Relaxed crystal structures

W5Mo4 (I4/mmm), relaxed in r2SCAN:
{"group": "I4/mmm", "cell": {"a": 9.486, "c": 3.16}, "sites": [["W", "2a", 0, 0, 0], ["W", "8h", 0.3333, 0.3333, 0], ["Mo", "8i", 0.3335, 0, 0]]}

TiTa2W8 (C2/m), relaxed in r2SCAN:
{"group": "C2/m", "cell": {"a": 16.256, "b": 3.178, "c": 7.155, "beta": 105.61}, "sites": [["Ti", "2a", 0, 0, 0], ["Ta", "4i", 0.2728, 0, 0.3587], ["W", "4i", 0.0889, 0, 0.4503], ["W", "4i", 0.1796, 0, 0.9126], ["W", "4i", 0.3645, 0, 0.8195], ["W", "4i", 0.4541, 0, 0.2759]]}
